Relaxed crystal structures

Cu5GaO4 (P4/mmm), relaxed in r2SCAN:
{"group": "P4/mmm", "cell": {"a": 3.929, "c": 7.154}, "sites": [["Cu", "1a", 0, 0, 0], ["Cu", "4i", 0, 0.5, 0.2093], ["Ga", "1d", 0.5, 0.5, 0.5], ["O", "2e", 0, 0.5, 0.5], ["O", "2h", 0.5, 0.5, 0.2194]]}

Cu5GaO4 (C2), relaxed in r2SCAN:
{"group": "C2", "cell": {"a": 10.643, "b": 5.128, "c": 5.688, "beta": 119.45}, "sites": [["Ga", "2a", 0, 0, 0], ["Cu", "2b", 0, 0.7669, 0.5], ["Cu", "4c", 0.7386, 0.0237, 0.0242], ["Cu", "4c", 0.7396, 0.9436, 0.4769], ["O", "4c", 0.8956, 0.7919, 0.1198], ["O", "4c", 0.8845, 0.1753, 0.6897]]}

Cu5GaO4 (P-3m1), relaxed in r2SCAN:
{"group": "P-3m1", "cell": {"a": 5.909, "c": 31.384}, "sites": [["Cu", "1a", 0, 0, 0], ["Cu", "3e", 0.5, 0, 0], ["O", "2c", 0, 0, 0.0588], ["O", "6i", 0.5011, 0.4989, 0.0587], ["Ga", "2d", "1/3", "2/3", 0.0911], ["Ga", "6i", 0.8345, 0.1655, 0.0915], ["O", "2d", "2/3", "1/3", 0.1232], ["O", "6i", 0.1684, 0.8316, 0.1234], ["Cu", "2d", "2/3", "1/3", 0.1809], ["Cu", "6i", 0.1874, 0.8126, 0.1862], ["O", "2c", 0, 0, 0.2017], ["O", "2d", "2/3", "1/3", 0.2387], ["Cu", "6i", 0.4916, 0.5084, 0.253], ["Cu", "2c", 0, 0, 0.2588], ["O", "2d", "1/3", "2/3", 0.2812], ["O", "2c", 0, 0, 0.3176], ["Cu", "2d", "1/3", "2/3", 0.3394], ["Cu", "6i", 0.8345, 0.1655, 0.34], ["O", "2d", "2/3", "1/3", 0.3607], ["O", "2d", "1/3", "2/3", 0.3982], ["Cu", "6i", 0.1666, 0.8334, 0.4198], ["Cu", "2d", "2/3", "1/3", 0.4195], ["O", "2c", 0, 0, 0.4414], ["O", "2d", "2/3", "1/3", 0.4782], ["Cu", "1b", 0, 0, 0.5], ["Cu", "3f", 0.5, 0, 0.5]]}

Cu5GaO4 (P21/c), relaxed in r2SCAN:
{"group": "P2_1/c", "cell": {"a": 29.76, "b": 5.901, "c": 5.33, "beta": 91.79}, "sites": [["Cu", "4e", -0.0001, 0.1228, 0.2534], ["O", "4e", 0.062, 0.125, 0.2644], ["O", "4e", 0.0623, 0.6222, 0.2604], ["Ga", "4e", 0.0956, 0.1244, 0.6018], ["Ga", "4e", 0.0953, 0.6238, 0.6022], ["O", "4e", 0.1296, 0.1265, 0.9497], ["O", "4e", 0.1294, 0.6292, 0.9374], ["Cu", "4e", 0.1889, 0.2293, 0.0688], ["Cu", "4e", 0.1867, 0.7458, 0.3408], ["O", "4e", 0.2193, 0.4961, 0.2017], ["Cu", "4e", 0.2614, 0.5061, 0.9577], ["Cu", "4e", 0.2625, 0.4937, 0.4544], ["O", "4e", 0.3043, 0.5013, 0.7158], ["Cu", "4e", 0.3413, 0.2516, 0.7234], ["Cu", "4e", 0.3413, 0.7509, 0.7217], ["O", "4e", 0.3782, 0.0012, 0.7288], ["Cu", "4e", 0.4206, 0, 0.9862], ["Cu", "4e", 0.4206, 0.0002, 0.4861], ["O", "4e", 0.463, -0.0006, 0.2436], ["Cu", "4e", 0.5, 0.2495, 0.25]]}

Cu5GaO4 (R-3m), relaxed in r2SCAN:
{"group": "R-3m", "cell": {"a": 5.877, "c": 93.645}, "sites": [["Cu", "3a", 0, 0, 0], ["Cu", "9e", 0.5, 0, 0], ["O", "6c", 0, 0, 0.0194], ["O", "18h", 0.5009, 0.4991, 0.0199], ["Ga", "6c", "1/3", "2/3", 0.0316], ["Ga", "18h", 0.8346, 0.1654, 0.0303], ["O", "6c", "2/3", "1/3", 0.0432], ["O", "18h", 0.1617, 0.8383, 0.0415], ["Cu", "6c", 0, 0, 0.0577], ["Cu", "18h", 0.521, 0.479, 0.0609], ["O", "6c", "1/3", "2/3", 0.0659], ["O", "6c", 0, 0, 0.0777], ["Cu", "18h", 0.8278, 0.1722, 0.0836], ["Cu", "6c", "1/3", "2/3", 0.0852], ["O", "6c", "2/3", "1/3", 0.0927], ["O", "6c", "1/3", "2/3", 0.1049], ["Cu", "6c", "2/3", "1/3", 0.1123], ["Cu", "18h", 0.1674, 0.8326, 0.1125], ["O", "6c", 0, 0, 0.1198], ["O", "6c", "2/3", "1/3", 0.132], ["Cu", "18h", 0.5, 0.5, 0.1395], ["Cu", "6c", 0, 0, 0.1395], ["O", "6c", "1/3", "2/3", 0.147], ["O", "6c", 0, 0, 0.1591], ["Cu", "3b", 0, 0, 0.5], ["Cu", "9d", 0.5, 0, 0.5]]}

Cu5GaO4 (P-1), relaxed in r2SCAN:
{"group": "P-1", "cell": {"a": 2.916, "b": 5.224, "c": 57.84, "alpha": 87.81, "beta": 89.98, "gamma": 90.38}, "sites": [["Cu", "1a", 0, 0, 0], ["Cu", "1e", 0.5, 0.5, 0], ["O", "2i", 0.0003, -0.0122, 0.032], ["O", "2i", 0.5002, 0.488, 0.032], ["Ga", "2i", -0.0001, 0.3139, 0.0494], ["Ga", "2i", 0.4999, 0.8138, 0.0495], ["O", "2i", -0.0006, 0.6398, 0.0669], ["O", "2i", 0.4997, 0.14, 0.0669], ["Cu", "2i", -0.0022, 0.6266, 0.0989], ["Cu", "2i", 0.5018, 0.1289, 0.0989], ["O", "2i", -0.0022, 0.615, 0.131], ["O", "2i", 0.5025, 0.1163, 0.1309], ["Ga", "2i", -0.0018, -0.0582, 0.1482], ["Ga", "2i", 0.5014, 0.4417, 0.1485], ["O", "2i", 0.0065, 0.2658, 0.1659], ["O", "2i", 0.4933, 0.7687, 0.1658], ["Cu", "2i", 0.1201, 0.2354, 0.1976], ["Cu", "2i", 0.3824, 0.7711, 0.1976], ["O", "2i", 0.2383, 0.2458, 0.229], ["O", "2i", 0.2645, 0.7338, 0.229], ["Cu", "2i", 0.7513, 0.4891, 0.2307], ["Cu", "2i", 0.2527, -0.0202, 0.2524], ["Cu", "2i", -0.246, 0.4687, 0.2782], ["O", "2i", 0.2513, 0.2181, 0.2774], ["O", "2i", 0.2567, 0.72, 0.2774], ["Cu", "2i", 0.2538, 0.9584, 0.3025], ["Cu", "2i", 0.7534, 0.448, 0.3269], ["O", "2i", 1.2508, 0.1987, 0.327], ["O", "2i", 1.2559, 0.6972, 0.327], ["Cu", "2i", 0.2525, 0.9373, 0.3521], ["Cu", "2i", 0.7516, 0.4279, 0.3743], ["O", "2i", 0.2487, 0.1845, 0.3754], ["O", "2i", 0.2545, 0.6705, 0.3754], ["Cu", "2i", 0.2506, 0.1539, 0.4086], ["Cu", "2i", 0.2516, 0.6733, 0.4086], ["Cu", "2i", 0.7508, 0.4029, 0.4344], ["Cu", "2i", 0.7508, 0.9021, 0.4353], ["Cu", "2i", 0.2506, 0.1439, 0.4606], ["Cu", "2i", 0.2503, 0.6393, 0.4607], ["Cu", "2i", 0.7501, 0.3799, 0.487], ["Cu", "2i", 0.7502, 0.8812, 0.4867]]}

Cu5GaO4 (P1), relaxed in r2SCAN:
{"group": "P1", "cell": {"a": 2.915, "b": 5.176, "c": 58.347, "alpha": 90.44, "beta": 88.56, "gamma": 89.51}, "sites": [["O", "1a", 0, 0, 0], ["O", "1a", 0.5211, 0.5002, -0.0001], ["Ga", "1a", 0.0043, 0.3329, 0.0175], ["Ga", "1a", 0.4989, 0.8329, 0.0176], ["O", "1a", -0.004, 0.6677, 0.0349], ["O", "1a", 0.4903, 0.1679, 0.035], ["Cu", "1a", -0.0209, 0.6717, 0.0667], ["Cu", "1a", 0.4738, 0.1721, 0.0667], ["O", "1a", -0.04, 0.6759, 0.0984], ["O", "1a", 0.4596, 0.1759, 0.0984], ["Ga", "1a", -0.0487, 0.0106, 0.1158], ["Ga", "1a", 0.4513, 0.5106, 0.1158], ["O", "1a", -0.0573, 0.3453, 0.1332], ["O", "1a", 0.4428, 0.8453, 0.1332], ["Cu", "1a", -0.0739, 0.3495, 0.1649], ["Cu", "1a", 0.4261, 0.8492, 0.1649], ["O", "1a", -0.0905, 0.3535, 0.1966], ["O", "1a", 0.4094, 0.8533, 0.1966], ["Ga", "1a", -0.099, 0.688, 0.214], ["Ga", "1a", 0.4009, 0.1881, 0.214], ["O", "1a", -0.1077, 0.0229, 0.2313], ["O", "1a", 0.3925, 0.5227, 0.2314], ["Cu", "1a", -0.1261, 0.0277, 0.2631], ["Cu", "1a", 0.3777, 0.5259, 0.2631], ["O", "1a", -0.1431, 0.0315, 0.2948], ["O", "1a", 0.3614, 0.5303, 0.2949], ["Ga", "1a", -0.1511, 0.3657, 0.3123], ["Ga", "1a", 0.3523, 0.8656, 0.312], ["O", "1a", -0.1518, 0.7012, 0.3296], ["O", "1a", 0.335, 0.1985, 0.3297], ["Cu", "1a", -0.0555, 0.7187, 0.3611], ["Cu", "1a", 0.2037, 0.1851, 0.3611], ["O", "1a", 0.0417, 0.6985, 0.3923], ["O", "1a", 0.074, 0.2105, 0.3923], ["Cu", "1a", 0.557, 0.4547, 0.3941], ["Cu", "1a", 0.0457, 0.9564, 0.4158], ["O", "1a", 0.0261, 0.7066, 0.4407], ["O", "1a", 0.0396, 0.2104, 0.4407], ["Cu", "1a", 0.5327, 0.4585, 0.441], ["Cu", "1a", 0.0202, 0.9606, 0.4652], ["O", "1a", 0.006, 0.7121, 0.49], ["O", "1a", 0.0086, 0.2133, 0.49], ["Cu", "1a", 0.5073, 0.4627, 0.4901], ["Cu", "1a", -0.0054, 0.9649, 0.5148], ["O", "1a", -0.027, 0.7148, 0.5393], ["O", "1a", -0.0092, 0.2193, 0.5393], ["Cu", "1a", 0.4819, 0.4671, 0.5393], ["Cu", "1a", -0.0307, 0.9692, 0.5638], ["O", "1a", -0.0449, 0.7208, 0.5886], ["O", "1a", -0.0418, 0.2222, 0.5886], ["Cu", "1a", 0.4567, 0.4715, 0.5886], ["Cu", "1a", -0.0558, 0.9738, 0.6134], ["O", "1a", -0.0772, 0.7238, 0.6379], ["O", "1a", -0.0593, 0.2283, 0.6379], ["Cu", "1a", 0.4317, 0.4761, 0.6379], ["Cu", "1a", -0.0805, 0.9784, 0.6624], ["O", "1a", -0.0945, 0.7301, 0.6872], ["O", "1a", -0.0913, 0.2314, 0.6871], ["Cu", "1a", 0.4071, 0.4808, 0.6872], ["Cu", "1a", -0.105, 0.9831, 0.7119], ["O", "1a", -0.1245, 0.7305, 0.7362], ["O", "1a", -0.1096, 0.2403, 0.7361], ["Cu", "1a", 0.3827, 0.4854, 0.7367], ["Cu", "1a", 0.8701, 0.9877, 0.7611], ["Cu", "1a", 0.3559, 0.2487, 0.7859], ["Cu", "1a", 0.3597, 0.7314, 0.7859], ["Cu", "1a", 0.8446, 0.4924, 0.812], ["Cu", "1a", 0.8455, 0.9922, 0.8106], ["Cu", "1a", 0.3322, 0.2418, 0.8377], ["Cu", "1a", 0.3314, 0.7475, 0.8377], ["Cu", "1a", 0.819, 0.4969, 0.8636], ["Cu", "1a", 0.8185, 0.9969, 0.8637], ["Cu", "1a", 0.3054, 0.2499, 0.8899], ["Cu", "1a", 0.3057, 0.7486, 0.8899], ["Cu", "1a", 0.7924, 0.5015, 0.9163], ["Cu", "1a", 0.7922, 1.0015, 0.916], ["Cu", "1a", 0.2798, 0.2521, 0.9419], ["Cu", "1a", 0.2791, 0.7554, 0.9419], ["Cu", "1a", 0.7452, 0.5061, 0.968], ["Cu", "1a", 0.7874, 0.0063, 0.9684]]}

Cu5GaO4 (P-3m1), no spin, relaxed in r2SCAN:
{"group": "P-3m1", "cell": {"a": 5.886, "c": 15.647}, "sites": [["Ga", "1a", 0, 0, 0], ["Ga", "3e", 0.5, 0, 0], ["O", "2d", "1/3", "2/3", 0.0644], ["O", "6i", 0.8341, 0.1659, 0.0654], ["Cu", "2d", "1/3", "2/3", 0.18], ["Cu", "6i", 0.8533, 0.1467, 0.1903], ["O", "2d", "2/3", "1/3", 0.2242], ["O", "2d", "1/3", "2/3", 0.2959], ["Cu", "6i", 0.1581, 0.8419, 0.3253], ["Cu", "2d", "2/3", "1/3", 0.3385], ["O", "2c", 0, 0, 0.3827], ["O", "2d", "2/3", "1/3", 0.4565], ["Cu", "1b", 0, 0, 0.5], ["Cu", "3f", 0.5, 0, 0.5]]}

Cu5GaO4 (P-3m1), relaxed in HSE06:
{"group": "P-3m1", "cell": {"a": 5.973, "c": 16.308}, "sites": [["Ga", "1a", 0, 0, 0], ["Ga", "3e", 0.5, 0, 0], ["O", "2d", "1/3", "2/3", 0.0631], ["O", "6i", 0.835, 0.165, 0.0609], ["Cu", "2d", "1/3", "2/3", 0.1781], ["Cu", "6i", 0.8115, 0.1885, 0.1754], ["O", "2d", "2/3", "1/3", 0.2475], ["O", "2d", "1/3", "2/3", 0.2923], ["Cu", "6i", 0.1646, 0.8354, 0.3342], ["Cu", "2d", "2/3", "1/3", 0.357], ["O", "2c", 0, 0, 0.3822], ["O", "2d", "2/3", "1/3", 0.4681], ["Cu", "1b", 0, 0, 0.5], ["Cu", "3f", 0.5, 0, 0.5]]}

Cu5GaO4 (P21/m), relaxed in r2SCAN:
{"group": "P2_1/m", "cell": {"a": 8.617, "b": 2.91, "c": 9.418, "beta": 108.89}, "sites": [["Cu", "2e", 0.0153, 0.25, 0.123], ["Cu", "2e", 0.1068, 0.25, 0.4808], ["Cu", "2e", 0.4006, 0.25, 0.6739], ["Cu", "2e", 0.7055, 0.25, 0.6725], ["Cu", "2e", 0.8396, 0.25, 0.3005], ["Ga", "2e", 0.3515, 0.25, 0.0245], ["O", "2e", 0.2429, 0.25, 0.1797], ["O", "2e", 0.3273, 0.25, 0.4687], ["O", "2e", 0.4935, 0.25, 0.8814], ["O", "2e", 0.7887, 0.25, 0.0867]]}
